Relaxed structures: Fm-3m Ag(100) on I4/mmm ZrAl3(001)

2 cells of Ag(100) on 1 of ZrAl3(001), with [010] along [010]; the film is strained by −2.2% and −2.2% in the plane and +3.0% along its normal. The learned potential PET-MAD placed the film on the substrate, for up to three pairs of terminations. DFT then relaxed up to 6 Å on each side of the interface, with the rest of the substrate held and the rest of the film rigid, and the same atoms of each slab alone.

The interface (Ag12Al12Zr4), relaxed in r2SCAN+rVV10:
28
Lattice="3.994 0 0 0 3.994 0 0 0 40.32" pbc="T T F"
Al 1.994 1.998 6.538
Zr 3.993 3.992 6.71
Al 1.998 0.001 8.665
Al 0 1.996 8.664
Zr 0.004 3.992 10.681
Al 2 1.995 10.85
Al 1.997 0 12.94
Al 0 1.997 12.94
Al 0 0 15.081
Zr 1.997 1.997 15.193
Al 1.997 0 17.22
Al 0 1.997 17.22
Zr 1.997 1.997 19.28
Al 0 0 19.374
Al 1.998 0 21.46
Al 0.001 1.997 21.46
Ag 0.001 0 23.365
Ag 1.998 1.997 23.418
Ag 1.998 0 25.55
Ag 0.001 1.997 25.55
Ag 0.002 0 27.651
Ag 1.999 1.997 27.671
Ag 2 0.001 29.778
Ag 0.003 1.998 29.778
Ag 1.995 1.994 31.886
Ag 3.992 3.991 31.886
Ag 3.992 1.995 33.958
Ag 1.995 3.992 33.958

The strained slab of Fm-3m Ag(100) alone (Ag12), relaxed in r2SCAN+rVV10:
12
Lattice="3.994 0 0 0 3.994 0 0 0 24" pbc="T T F"
Ag 0.006 0.001 6.769
Ag 2.003 1.998 6.769
Ag 2.003 0 8.842
Ag 0.006 1.997 8.842
Ag 0.008 0.001 10.95
Ag 2.005 1.998 10.95
Ag 2.006 0.002 13.05
Ag 0.009 1.999 13.05
Ag 2.001 1.995 15.159
Ag 0.004 3.991 15.159
Ag 0.004 1.995 17.231
Ag 2.001 3.992 17.231

The interface (Ag12Al12Zr4), relaxed in r2SCAN+rVV10:
28
Lattice="3.994 0 0 0 3.994 0 0 0 40.96" pbc="T T F"
Al 3.988 1.996 6.75
Al 1.994 3.993 6.751
Al 3.989 0 8.855
Zr 1.993 1.996 8.951
Al 1.994 0 10.984
Al 3.991 1.996 10.985
Zr 1.997 1.997 13.003
Al 0 0 13.115
Al 1.997 0 15.257
Al 0 1.997 15.257
Al 1.999 1.998 17.377
Zr 0.002 0.001 17.512
Al 2 0.002 19.54
Al 0.003 1.999 19.54
Zr 0.004 0.002 21.513
Al 2.001 1.999 21.685
Ag 2.003 0.003 23.765
Ag 0.006 2 23.765
Ag 0.008 0.004 25.869
Ag 2.006 2.001 25.933
Ag 2.007 0.004 28.003
Ag 0.01 2.001 28.003
Ag 0.011 0.005 30.111
Ag 2.008 2.002 30.111
Ag 2.003 0.001 32.219
Ag 0.006 1.998 32.219
Ag 0.006 0.002 34.292
Ag 2.003 1.999 34.292
